Relaxed structures from a DFT study of these cases:
- an O vacancy with 2 N in place of 2 O beside it near the interface of amorphous Al2O3 on amorphous InGaZnO4
- an O vacancy near the interface of amorphous Al2O3 on amorphous InGaZnO4

They can include metastable forms and reference structures, such as a clean host or a free molecule. Learned potentials proposed many of the starting structures, and made any amorphous part.

A periodic cell (Al52Ga20In20N2O155Zn20, charge +4), relaxed in r2SCAN:
269
Lattice="11 0 0 0 11 0 0 0 25.6374" pbc="T T T"
Ga 8.275 3.725 0.271
O 7.59 9.482 0.258
O 0.244 9.904 0.251
Zn 6.949 0.285 0.442
In 2.582 3.936 0.533
Zn 3.564 0.535 0.558
O 5.653 7.261 0.732
Ga 5.7 5.334 1.024
O 8.995 5.286 1.022
In 10.966 6.098 1.107
In 3.513 7.494 1.149
In 9.413 9.044 1.103
O 5.899 3.241 1.158
O 1.36 7.719 1.175
O 3.861 5.367 1.44
O 3.398 9.788 1.477
O 3.109 2.153 1.595
O 9.031 2.588 1.553
Zn 10.938 2.832 1.62
O 0.455 0.92 1.751
Zn 1.523 9.689 1.78
O 5.848 0.308 2.066
O 0.918 4.389 2.186
Ga 5.88 2.066 2.503
O 9.759 7.448 2.531
O 8.943 10.358 2.74
O 6.413 5.594 2.81
Zn 8.495 5.763 2.847
Ga 10.504 0.224 3.14
In 4.648 9.976 3.148
O 4.234 7.842 3.259
Ga 2.942 1.906 3.379
Zn 8.856 2.776 3.452
O 0.609 9.668 3.558
O 7.152 1.932 3.849
O 4.659 2.61 3.833
Zn 4.933 4.646 3.785
O 1.25 6.617 3.768
Ga 10.951 7.882 3.877
Ga 1.347 4.74 3.957
O 3.238 0.232 4.104
O 9.29 4.494 4.145
In 6.152 7.372 4.08
O 10.013 1.411 4.426
O 1.73 2.795 4.385
O 6.206 9.485 4.485
In 7.787 10.963 4.487
O 3.211 5.053 4.617
Zn 2.995 7.036 4.575
O 7.99 6.936 4.911
Zn 1.952 10.14 4.924
O 6.164 4.184 5.334
Ga 5.824 2.346 5.416
Zn 0.095 2.567 5.624
O 10.76 7.91 5.718
O 0.706 4.562 5.79
In 8.195 4.975 5.782
O 2.691 8.548 5.8
O 5.158 6.725 5.894
O 8.907 10.123 6.051
O 6.953 1.123 6.216
In 2.758 3.824 6.274
O 4.232 2.234 6.56
In 8.717 8.134 6.556
Zn 0.074 6.059 6.734
In 4.6 8.428 6.813
O 1.202 10.505 6.771
Zn 5.64 5.17 6.994
Ga 1.04 8.576 6.987
Zn 2.804 0.756 7.077
O 9.904 2.232 7.219
O 1.604 2.392 7.266
O 9.234 6.206 7.307
O 4.521 10.437 7.342
In 10.213 0.056 7.444
O 7.378 4.27 7.601
O 6.864 8.641 7.65
O 1.557 6.931 7.656
In 6.667 10.777 7.751
O 4.109 4.426 8.013
In 8.102 2.449 8.347
O 10.508 8.91 8.273
Ga 4.418 2.499 8.485
O 8.499 0.24 8.691
O 6.101 1.787 8.739
In 0.255 3.009 8.775
Zn 8.286 5.519 8.93
O 4.177 8.206 8.893
O 3.354 0.991 9.059
Ga 4.148 10.14 9.202
Zn 2.348 6.99 9.335
O 6.217 5.929 9.378
O 0.047 0.959 9.456
O 9.399 3.9 9.5
In 6.403 8.015 9.623
Ga 4.663 5.072 9.739
Ga 10.227 8.064 9.924
O 1.55 4.078 10.01
O 5.869 10.223 9.994
O 8.53 7.193 10.091
Zn 1.738 0.539 10.166
O 4.44 3.308 10.35
O 0.661 7.032 10.472
In 9.422 0.299 10.649
Zn 6.077 1.377 10.606
N 2.728 9.923 10.582
O 7.996 1.82 10.725
O 3.547 6.206 10.662
Ga 2.758 3.226 11.179
O 9.932 9.387 11.21
In 8.926 3.424 11.531
N 2.949 9.173 11.526
O 2.069 1.631 11.688
In 0.898 5.365 11.691
Ga 4.158 7.531 11.794
O 5.927 8.08 11.758
Zn 8.079 6.78 11.982
Zn 5.835 10.057 12.236
O 5.366 0.946 12.28
O 10.752 3.635 12.332
O 7.966 4.962 12.46
O 2.611 4.389 12.576
O 10.158 0.535 12.712
Ga 0.903 1.239 13.027
Ga 9.983 9.426 13.13
O 8.465 8.152 13.224
O 3.37 7.464 13.403
Ga 2.222 9.096 13.392
O 0.497 8.384 13.541
Ga 5.968 2.017 13.625
O 0.176 5.725 13.648
O 7.814 2.322 13.671
O 5.775 3.856 13.815
Zn 3.939 4.451 13.873
O 1.661 10.822 13.882
Al 7.647 4.212 14.063
O 6.414 10.141 14.136
Al 10.894 4.045 14.159
O 0.662 2.424 14.352
Ga 7.183 8.511 14.453
Al 0.45 7.053 14.725
In 9.248 1.166 14.845
O 9.476 10.055 14.817
O 9.281 3.865 14.943
O 7.407 5.724 15.047
O 3.151 9.272 15.083
O 5.285 1.505 15.308
Al 3.657 7.563 15.275
O 5.684 7.654 15.331
O 4.089 5.768 15.371
O 3.079 3.493 15.635
O 1.937 6.825 15.591
Al 2.034 10.518 15.655
Al 6.125 10.992 15.695
O 0.674 4.327 15.933
Al 5.782 5.806 15.87
O 10.124 7.322 15.853
Al 1.284 2.562 16.066
Al 2.372 5.135 16.072
O 7.736 0.444 16.239
Al 8.554 6.536 16.206
O 7.992 8.349 16.236
O 2.25 1.12 16.264
Al 9.865 9.094 16.306
O 0.566 9.722 16.328
Al 4.563 2.805 16.37
O 10.451 1.945 16.536
O 5.718 4.162 16.699
Al 9.624 3.569 16.761
O 5.472 9.821 16.82
Al 6.35 8.244 17.044
O 7.964 2.859 17.346
O 8.838 5.157 17.259
O 3.938 7.728 17.32
O 6.651 6.429 17.416
O 2.732 10.281 17.642
Al 7.167 4.378 17.708
Al 7.811 1.193 17.835
O 2.462 5.28 17.823
O 4.265 2.043 17.901
Al 4.144 9.385 17.889
O 1.499 2.674 18.005
Al 1.025 9.671 18.035
Al 2.61 1.165 18.123
O 10.078 9.166 18.323
Al 2.705 6.933 18.362
O 10.273 3.566 18.513
O 1.339 8.031 18.53
Al 10.83 1.839 18.645
O 6.397 0.563 18.657
Al 1.117 4.363 18.668
O 0.834 0.267 18.787
O 9.269 0.853 18.754
O 0.078 5.805 18.825
O 6.697 8.544 18.758
Al 9.421 5.113 19.217
Al 7.173 6.84 19.238
Al 10.682 7.484 19.226
O 8.921 6.925 19.282
O 7.413 4.84 19.39
Al 5.069 1.593 19.473
Al 9.424 10.319 19.602
O 4.498 9.405 19.654
O 3.302 0.971 19.847
Al 6.321 10.029 19.838
O 3.403 6.792 19.964
O 1.841 4.293 20.341
O 0.421 1.96 20.414
O 5.951 2.877 20.424
O 5.894 6.46 20.405
O 7.96 10.202 20.494
Al 0.93 0.234 20.686
Al 6.095 4.684 20.836
Al 4.785 7.826 20.788
O 2.047 9.808 20.812
O 5.517 0.433 20.887
O 9.749 4.788 20.927
O 0.095 7.53 20.949
Al 3.71 10.564 20.925
O 10.429 10.339 21.005
Al 2.9 5.527 21.086
Al 1.256 3.037 21.473
O 6.143 8.863 21.474
O 4.329 4.633 21.654
Al 6.571 1.737 21.804
Al 0.014 5.849 21.817
Al 1.64 8.22 21.769
O 3.559 8.254 22.049
Al 7.571 9.658 22.136
O 8.251 2.39 22.203
O 1.765 6.323 22.171
O 7.171 4.908 22.305
Al 8.863 4.251 22.385
O 0.94 0.509 22.486
O 2.647 2.498 22.506
O 0.38 4.004 22.625
O 3.808 10.964 22.721
Al 10.574 10.251 22.832
Al 4.092 3.425 22.929
O 6.964 0.148 22.987
O 9.036 9.099 22.971
O 5.589 2.501 23.091
O 9.739 5.988 23.078
Al 2.41 0.878 23.279
O 0.744 8.894 23.265
Al 6.565 5.805 23.709
O 5.003 6.47 23.668
Al 4.099 7.926 23.678
Al 5.306 10.839 23.665
Al 8.707 1.752 23.809
Al 9.24 7.497 23.779
O 9.969 0.531 24.155
O 9.303 3.558 24.182
O 7.547 7.208 24.229
Al 0.097 3.91 24.328
O 5.324 9.161 24.261
O 4.042 3.529 24.701
O 2.782 8.021 24.804
O 2.099 0.509 24.928
Al 5.695 2.688 24.976
Al 1.014 8.404 25.005
O 5.164 0.867 25.11
O 7.483 1.986 25.099
O 6.676 4.649 25.087
O 1.03 5.108 25.209
O 10.261 7.659 25.229
Al 6.516 8.262 25.227
O 0.538 2.546 25.347
Al 0.406 0.722 25.482

A periodic cell (Al52Ga20In20N2O155Zn20, charge +4), relaxed in r2SCAN:
269
Lattice="11 0 0 0 11 0 0 0 25.6374" pbc="T T T"
Ga 8.32 3.747 0.32
O 7.627 9.475 0.301
O 0.292 9.934 0.301
Zn 6.997 0.281 0.465
In 2.646 3.99 0.486
Zn 3.573 0.558 0.554
O 5.717 7.272 0.768
Ga 5.773 5.371 1.086
In 10.964 6.125 1.091
In 9.463 9.043 1.123
O 5.961 3.273 1.183
O 9.012 5.275 1.197
In 3.566 7.502 1.162
O 1.39 7.731 1.167
O 3.914 5.396 1.406
O 3.457 9.805 1.473
O 3.223 2.208 1.584
O 9.146 2.585 1.568
Zn 0.05 2.893 1.642
O 0.575 0.984 1.817
Zn 1.584 9.675 1.808
O 6.038 0.305 2.211
O 0.985 4.494 2.176
Ga 5.898 2.105 2.524
O 9.812 7.466 2.646
O 9.064 10.459 2.667
O 6.49 5.63 2.916
Zn 8.568 5.774 3.065
Ga 10.621 0.264 3.185
In 4.685 9.964 3.152
O 4.323 7.862 3.291
Ga 2.962 1.957 3.353
Zn 8.886 2.834 3.42
O 0.685 9.706 3.599
O 7.215 2.043 3.835
O 1.477 6.789 3.757
O 4.704 2.635 3.886
Zn 5.128 4.66 3.917
Ga 1.579 4.923 3.867
Ga 0.077 7.918 3.921
O 3.272 0.275 4.041
In 7.701 10.983 4.19
O 1.759 2.912 4.315
In 6.169 7.397 4.327
O 9.401 4.387 4.368
O 6.276 9.496 4.454
O 10.137 1.337 4.609
O 3.375 5.108 4.568
Zn 3.17 7.145 4.714
Zn 2.05 10.22 4.968
O 7.964 6.748 5.175
Ga 5.771 2.326 5.489
Zn 10.953 3.061 5.479
O 6.216 4.153 5.588
O 0.922 4.826 5.712
O 10.851 7.896 5.776
O 2.615 8.665 5.943
O 8.739 10.001 5.879
O 4.976 6.884 6.039
O 6.951 1.11 6.14
In 2.794 3.791 6.143
In 8.294 4.756 6.079
O 4.159 2.16 6.598
In 10.008 0.532 6.721
In 8.908 7.963 6.692
O 0.994 10.639 6.68
Zn 0.407 6.157 6.92
O 9.626 2.678 7.04
O 1.363 2.551 7.115
Ga 0.958 8.751 7.084
Zn 2.395 0.938 7.229
Zn 5.64 5.388 7.162
In 7.008 10.376 7.231
O 9.541 5.974 7.429
O 4.968 9.96 7.444
In 4.007 8.058 7.481
O 3.943 4.466 7.832
O 1.823 7.252 7.936
O 7.257 4.433 8.007
O 7.373 8.494 8.047
O 8.622 0.338 8.343
O 10.411 8.718 8.312
In 7.949 2.421 8.454
Ga 4.45 2.635 8.477
O 5.926 1.552 8.812
In 0.274 3.019 8.834
O 5.058 6.704 8.928
O 3.31 1.077 8.975
Zn 8.672 5.351 9.1
Ga 4.652 10.756 9.057
O 0.21 0.949 9.293
O 3.41 9.308 9.353
Ga 3.858 5.274 9.532
O 9.481 3.682 9.675
O 1.783 3.991 9.949
Zn 1.684 7.62 9.853
Ga 9.909 7.93 9.915
In 6.468 8.084 9.879
Zn 1.787 0.25 10.131
O 4.442 3.578 10.18
O 8.308 6.952 10.199
In 9.554 0.203 10.303
O 5.849 10.184 10.389
O 0.126 6.693 10.49
N 2.442 9.391 10.463
O 8.03 1.656 10.555
O 3.009 6.393 10.73
Zn 6.237 1.224 10.771
O 9.746 9.331 11.146
Ga 2.976 3.004 11.208
O 2.15 1.434 11.595
In 1.066 5.195 11.649
N 3.199 9.247 11.72
In 9.095 2.943 11.754
Ga 4.009 7.484 11.879
O 5.874 7.661 11.936
Zn 8.209 6.462 12.134
O 4.986 1.413 12.171
O 10.094 0.916 12.335
O 10.96 3.5 12.31
Zn 4.734 10.466 12.284
O 8.127 4.664 12.403
O 2.748 4.185 12.562
Ga 0.844 1.352 12.891
Ga 9.787 9.167 13.021
O 8.28 8.029 13.179
Ga 2.055 9.253 13.261
O 0.454 8.288 13.354
O 3.549 6.937 13.5
Ga 5.788 2.205 13.607
O 7.679 2.251 13.588
O 0.259 5.622 13.57
Zn 4.031 4.949 13.697
Ga 6.517 8.356 13.683
O 5.998 10.137 13.849
O 5.776 4.028 13.85
O 1.447 10.861 13.862
Al 7.662 4.152 14.039
Al 10.966 3.973 14.141
O 0.716 2.371 14.368
O 9.517 10.121 14.548
Al 0.493 6.977 14.606
In 9.227 1.221 14.833
O 9.307 3.671 14.844
O 2.994 9.155 14.89
O 7.461 5.681 14.979
O 5.228 1.518 15.247
O 5.683 7.623 15.205
Al 3.606 7.474 15.306
Al 6.053 10.949 15.494
O 4.097 5.7 15.582
O 1.905 6.734 15.568
O 10.112 7.293 15.616
Al 1.943 10.456 15.63
O 3.003 3.436 15.73
Al 5.832 5.741 15.843
O 0.588 4.27 15.964
Al 9.789 9.059 16.01
O 7.679 0.376 16.092
Al 1.337 2.51 16.071
Al 2.37 5.068 16.116
Al 8.54 6.576 16.146
O 2.253 1.035 16.253
O 8.131 8.387 16.299
O 0.449 9.687 16.311
Al 4.535 2.802 16.375
O 10.49 1.882 16.539
Al 9.75 3.57 16.714
O 5.786 4.094 16.691
O 5.439 9.804 16.683
Al 6.477 8.32 16.892
O 8.87 5.131 17.159
O 8.052 2.768 17.25
O 6.701 6.477 17.303
O 3.878 7.714 17.255
Al 7.262 4.265 17.645
O 2.696 10.172 17.572
Al 7.822 1.101 17.732
Al 4.163 9.347 17.84
O 4.27 1.988 17.888
O 2.425 5.248 17.857
O 1.506 2.625 18.008
Al 0.946 9.601 18.034
Al 2.602 1.09 18.111
Al 2.707 6.905 18.355
O 10.28 3.54 18.51
O 1.347 7.976 18.534
O 10.165 9.121 18.517
O 6.416 0.522 18.614
Al 10.832 1.792 18.605
O 9.271 0.783 18.696
Al 1.106 4.319 18.7
O 6.67 8.559 18.669
O 0.868 0.23 18.78
O 0.075 5.774 18.888
Al 7.166 6.848 19.123
Al 9.416 5.091 19.221
O 7.437 4.781 19.316
O 8.906 6.885 19.269
Al 10.675 7.473 19.259
Al 5.09 1.554 19.449
O 4.502 9.377 19.623
Al 9.443 10.3 19.636
O 3.318 0.916 19.834
Al 6.336 10.003 19.797
O 3.429 6.762 19.952
O 5.926 6.434 20.328
O 0.429 1.939 20.398
O 5.975 2.844 20.426
O 1.862 4.254 20.361
O 7.96 10.178 20.491
Al 0.947 0.22 20.682
Al 6.137 4.669 20.79
Al 4.806 7.793 20.753
O 2.054 9.789 20.847
O 5.542 0.402 20.867
O 9.742 4.776 20.941
Al 3.732 10.523 20.922
O 0.088 7.521 20.992
Al 2.922 5.499 21.076
O 10.421 10.39 21.058
Al 1.268 2.995 21.477
O 6.159 8.821 21.456
O 4.372 4.629 21.646
Al 6.601 1.706 21.798
Al 0.028 5.831 21.808
Al 1.651 8.2 21.778
O 3.589 8.231 22.04
Al 7.577 9.634 22.126
O 8.277 2.388 22.242
O 1.786 6.298 22.165
O 7.186 4.902 22.3
Al 8.878 4.239 22.397
O 0.971 0.528 22.495
O 2.685 2.495 22.51
O 0.38 3.962 22.626
O 3.847 10.952 22.734
Al 4.144 3.41 22.909
Al 10.597 10.271 22.851
O 6.984 0.132 22.985
O 9.05 9.108 22.989
O 5.626 2.461 23.106
O 9.778 5.976 23.107
Al 2.449 0.875 23.272
O 0.762 8.901 23.291
Al 6.598 5.802 23.715
O 5.039 6.472 23.704
Al 4.141 7.931 23.671
Al 5.341 10.846 23.688
Al 8.745 1.765 23.846
Al 9.277 7.503 23.773
O 10.012 0.549 24.2
O 9.332 3.569 24.236
O 7.588 7.203 24.238
Al 0.127 3.916 24.329
O 5.372 9.161 24.273
O 4.101 3.53 24.687
O 2.832 8.046 24.815
O 2.131 0.52 24.93
Al 5.746 2.698 24.988
Al 1.064 8.427 25.019
O 7.525 1.988 25.144
O 6.74 4.665 25.116
O 5.22 0.857 25.167
O 1.045 5.133 25.2
Al 6.562 8.258 25.238
O 10.279 7.677 25.253
O 0.6 2.571 25.373
Al 0.45 0.747 25.507

A periodic cell (Al52Ga20In20N2O155Zn20, charge +4), relaxed in r2SCAN:
269
Lattice="11 0 0 0 11 0 0 0 25.6374" pbc="T T T"
Ga 8.319 3.734 0.301
O 7.572 9.46 0.26
O 0.281 9.912 0.275
In 2.606 3.954 0.463
Zn 6.93 0.237 0.601
Zn 3.544 0.53 0.635
O 5.719 7.19 0.717
Ga 5.726 5.295 1.043
In 9.418 9.075 1.046
O 8.992 5.301 1.142
In 10.947 6.13 1.11
In 3.576 7.476 1.086
O 5.872 3.208 1.172
O 1.388 7.706 1.198
O 3.875 5.346 1.39
O 3.12 2.205 1.609
O 9.124 2.633 1.59
Zn 0.025 2.91 1.61
O 3.381 9.816 1.588
O 0.483 0.987 1.757
Zn 1.509 9.661 1.818
O 0.952 4.501 2.195
O 5.891 0.254 2.358
Ga 5.84 2.086 2.549
O 8.877 10.562 2.508
O 9.697 7.552 2.58
O 6.437 5.511 2.852
Zn 8.535 5.793 2.991
Ga 10.43 0.322 3.074
O 4.282 7.694 3.098
Ga 2.875 2.018 3.382
In 4.372 9.873 3.43
Zn 8.855 2.878 3.453
O 0.498 9.773 3.539
O 7.184 2.076 3.833
Zn 4.971 4.655 3.82
O 4.628 2.683 3.878
Ga 1.419 4.876 3.94
O 1.09 6.728 3.93
Ga 10.841 8.053 3.927
In 7.419 10.884 4.067
O 3.074 0.394 4.16
In 6.068 7.262 4.154
O 9.469 4.472 4.305
O 1.724 3.006 4.391
Zn 2.934 7.143 4.351
O 6.113 9.309 4.428
O 10.153 1.475 4.492
O 3.274 5.192 4.602
O 7.958 6.775 4.92
Zn 1.75 10.313 4.991
O 3 8.863 5.192
Ga 5.744 2.381 5.441
O 6.257 4.17 5.5
O 8.762 10.082 5.528
Zn 0.063 3.022 5.557
O 10.679 8.196 5.821
O 6.524 0.816 5.87
O 0.917 4.849 5.913
In 8.34 4.874 5.98
O 5.152 6.857 6.083
In 2.804 3.952 6.309
In 9.783 0.629 6.448
In 8.53 8.175 6.4
Zn 0.257 6.443 6.556
O 4.187 2.396 6.659
O 0.85 10.758 6.691
In 4.025 8.352 6.922
O 9.643 2.776 6.963
Zn 5.678 5.28 7.037
Zn 2.713 0.894 7.161
O 1.497 2.493 7.184
O 9.444 6.325 7.274
Ga 0.499 9.068 7.329
O 4.143 10.42 7.36
O 1.767 7.731 7.596
In 6.524 10.852 7.627
O 7.061 8.785 7.731
O 7.365 4.649 7.91
O 8.54 0.51 8.147
O 4.144 4.643 8.115
In 8.117 2.682 8.535
O 6.137 1.978 8.607
Ga 4.423 2.655 8.578
O 10.278 9.154 8.701
In 0.305 3.031 8.815
Zn 8.806 5.554 8.962
O 4.374 8.283 9.031
O 3.351 1.122 9.136
Ga 4.132 10.232 9.24
Zn 2.013 7.106 9.338
O 0.123 1.081 9.564
O 9.542 3.865 9.629
In 6.485 8.212 9.643
O 5.934 10.499 9.681
Ga 4.436 5.212 9.914
In 9.452 0.003 10.016
O 1.712 3.975 10.025
O 8.368 7.11 10.076
Ga 10.009 8 10.137
Zn 1.771 0.588 10.279
O 0.36 6.812 10.338
O 4.488 3.408 10.386
Zn 6.178 1.383 10.5
O 8.122 1.587 10.535
O 5.774 6.316 10.589
O 3.132 6.352 10.639
N 2.736 9.907 10.679
Ga 2.873 3.149 11.319
O 9.614 9.38 11.331
Ga 4.359 7.533 11.511
In 0.961 5.24 11.638
N 2.909 9.079 11.583
O 5.847 8.725 11.666
O 2.235 1.55 11.844
Zn 7.681 6.293 11.791
In 9.099 2.809 11.879
O 5.29 1.256 12.175
O 10.953 3.505 12.317
O 8.12 4.598 12.401
Zn 5.64 10.453 12.371
O 2.784 4.466 12.572
O 10.039 0.998 12.768
Ga 0.84 1.381 13.033
O 8.006 7.736 13.131
Ga 9.491 8.931 13.157
O 4.606 7.102 13.286
Ga 1.882 9.227 13.284
O 0.322 8.237 13.361
Zn 4.26 5.077 13.57
O 0.211 5.633 13.555
Ga 5.869 2.15 13.667
O 7.732 2.235 13.716
O 5.816 3.964 13.848
Ga 6.277 8.123 13.782
O 1.448 10.847 13.928
Al 7.701 4.154 14.074
O 6.203 9.98 14.133
Al 10.99 3.996 14.169
O 0.961 2.538 14.374
Al 0.468 6.95 14.616
O 9.429 9.9 14.676
In 9.259 1.048 14.829
O 3.008 9.081 14.815
O 9.347 3.777 14.877
O 7.407 5.634 15.084
O 5.29 1.456 15.304
O 2.006 6.712 15.361
Al 3.695 7.497 15.43
O 4.115 5.697 15.485
O 5.673 7.598 15.5
O 10.16 7.22 15.712
Al 1.996 10.418 15.659
Al 6.134 10.902 15.658
O 3.059 3.412 15.82
O 0.636 4.31 16.008
Al 5.809 5.717 15.982
Al 1.396 2.523 16.097
Al 2.413 5.052 16.059
O 7.756 0.334 16.213
Al 8.58 6.499 16.169
Al 9.813 8.972 16.199
O 2.264 1.006 16.277
O 0.504 9.625 16.319
Al 4.568 2.747 16.415
O 8.165 8.252 16.446
O 10.507 1.873 16.469
Al 9.737 3.538 16.712
O 5.755 4.064 16.772
O 5.479 9.774 16.839
Al 6.521 8.263 17.026
O 8.888 5.111 17.24
O 8.049 2.781 17.292
O 3.812 7.695 17.307
O 6.66 6.367 17.474
O 2.718 10.135 17.572
Al 7.252 4.285 17.705
Al 7.862 1.123 17.803
O 2.426 5.266 17.813
O 4.293 1.914 17.919
Al 4.167 9.311 17.914
O 1.527 2.593 18.03
Al 0.972 9.582 18.043
Al 2.623 1.058 18.128
Al 2.677 6.877 18.416
O 10.134 9.098 18.446
O 10.312 3.505 18.508
Al 10.873 1.776 18.646
O 1.331 7.966 18.587
O 6.463 0.511 18.68
O 9.316 0.785 18.739
Al 1.126 4.307 18.665
O 0.891 0.197 18.793
O 6.703 8.499 18.784
O 0.094 5.749 18.913
Al 9.438 5.043 19.245
Al 7.19 6.782 19.226
Al 10.667 7.439 19.291
O 7.462 4.724 19.4
O 8.926 6.844 19.355
Al 5.1 1.506 19.485
Al 9.451 10.274 19.639
O 4.516 9.334 19.672
O 3.324 0.864 19.862
Al 6.357 9.973 19.85
O 3.451 6.721 19.976
O 1.888 4.227 20.339
O 0.452 1.899 20.424
O 5.937 6.383 20.415
O 5.966 2.794 20.466
O 7.985 10.17 20.533
Al 0.971 0.18 20.7
Al 6.141 4.61 20.83
Al 4.831 7.756 20.791
O 5.542 0.351 20.907
O 2.066 9.746 20.859
O 9.765 4.706 20.963
O 0.091 7.482 21.016
O 10.453 10.323 21.045
Al 3.741 10.476 20.966
Al 2.94 5.457 21.095
Al 1.297 2.978 21.471
O 6.18 8.79 21.497
O 4.375 4.574 21.671
Al 6.598 1.652 21.825
Al 0.045 5.779 21.826
Al 1.655 8.163 21.79
O 3.596 8.211 22.046
O 1.805 6.269 22.171
Al 7.593 9.606 22.163
O 8.267 2.329 22.255
O 7.186 4.839 22.331
Al 8.867 4.173 22.402
O 0.976 0.471 22.515
O 2.693 2.438 22.5
O 0.439 3.955 22.631
O 3.849 10.913 22.772
Al 4.143 3.348 22.921
Al 10.606 10.228 22.852
O 6.992 0.094 23.03
O 9.069 9.072 23.002
O 5.613 2.381 23.137
O 9.796 5.923 23.125
Al 2.448 0.837 23.296
O 0.77 8.861 23.294
Al 6.591 5.76 23.722
O 5.032 6.437 23.694
Al 4.137 7.9 23.67
Al 5.341 10.815 23.735
Al 9.285 7.456 23.767
Al 8.707 1.698 23.868
O 10.005 0.515 24.2
O 9.322 3.524 24.22
O 7.589 7.166 24.215
Al 0.11 3.925 24.319
O 5.348 9.121 24.285
O 4.085 3.482 24.689
O 2.817 8.026 24.807
O 2.134 0.509 24.957
Al 5.724 2.63 25.014
Al 1.046 8.402 25.025
O 6.726 4.611 25.117
O 5.201 0.801 25.232
O 7.511 1.942 25.185
O 1.019 5.136 25.21
O 10.278 7.658 25.244
Al 6.551 8.209 25.218
O 0.604 2.575 25.347
Al 0.44 0.743 25.493
